Relaxed surfaces of ScSiSe3 (P-31m)

Miller indices refer to the conventional cell with roughly a = 6.4 Å, c = 7.0 Å. A slab's termination, or an adsorbate's site, needn't be the most stable one. Unless it was free, the lattice is the bulk crystal's, which may come from another functional.

A (0001) slab (4 Sc, 12 Se and 4 Si atoms), relaxed in r2SCAN:
20
Lattice="6.5174 0 0 -3.2587 5.6442 0 0 0 25.2904" pbc="T T F"
Se 4.309 0 7.451
Se 1.104 1.913 7.451
Se -2.154 3.731 7.451
Si 0 0 8.04
Sc 3.259 1.881 9.165
Sc 0 3.763 9.165
Si 0 0 10.285
Se 2.209 0 10.878
Se -1.104 1.913 10.878
Se 2.154 3.731 10.878
Se 4.309 0 14.413
Se 1.104 1.913 14.413
Se -2.154 3.731 14.413
Si 0 0 15.006
Sc 3.259 1.881 16.125
Sc 0 3.763 16.125
Si 0 0 17.25
Se 2.209 0 17.839
Se -1.104 1.913 17.839
Se 2.154 3.731 17.839
